Relaxed point defects in GeCa26S27 (Fm-3m)

Each is one defect in a periodic cell, named by the atoms that it adds and removes. Nearby atoms may have rearranged, and its site needn't be the most stable one. Unless it was free, the lattice is the bulk crystal's, which may come from another functional.

Ge in place of one S atom (Ca26Ge2S26, charge -1, atomic moments summing to 0.5 μB), loosely relaxed in r2SCAN:
54
Lattice="-8.5328 0 8.5328 0 8.5328 8.5328 -8.5328 8.5328 0" pbc="T T T"
Ca -5.692 2.851 2.841
Ca -8.533 5.739 2.795
S -5.689 5.688 2.844
Ca -2.851 5.692 2.843
Ca -8.532 11.335 2.826
S -2.848 2.847 2.854
S -8.518 8.54 2.931
Ca -5.701 8.566 2.905
Ca -8.526 2.869 5.677
S -5.684 2.854 5.675
Ca -11.38 5.687 5.698
S -8.533 5.694 5.682
Ca -5.688 5.691 5.681
S -2.841 5.69 5.691
S -11.383 8.531 5.685
Ca -8.545 8.534 5.7
S -5.696 8.531 5.709
Ca -11.381 11.372 5.703
S -8.537 11.373 5.686
Ca -5.691 11.369 5.691
Ca -8.525 14.215 5.717
Ca -2.842 8.533 5.757
Ge -8.182 0.154 8.259
S -8.541 2.865 8.497
S -11.363 5.647 8.538
Ca -8.541 5.689 8.529
S -5.699 5.706 8.526
Ca -2.808 5.739 8.541
Ge -14.295 8.538 8.515
S -8.557 8.521 8.547
Ca -5.722 8.53 8.534
S -2.989 8.528 8.545
Ca -2.835 11.317 8.539
S -11.379 11.39 8.54
Ca -8.547 11.366 8.531
S -5.698 11.351 8.531
S -8.532 14.14 8.515
Ca -5.708 14.155 8.495
Ca -5.706 2.911 8.558
Ca -11.378 8.515 8.56
Ca -2.802 8.531 11.328
S -8.539 5.685 11.382
Ca -5.694 5.691 11.367
S -11.361 8.533 11.425
Ca -8.54 8.536 11.372
S -5.7 8.535 11.367
S -14.223 11.415 11.411
Ca -11.383 11.374 11.378
S -8.535 11.381 11.376
S -11.383 14.218 11.386
Ca -5.691 8.502 14.158
S -8.519 8.559 14.224
S -11.374 11.373 14.225
S -14.217 14.179 14.173
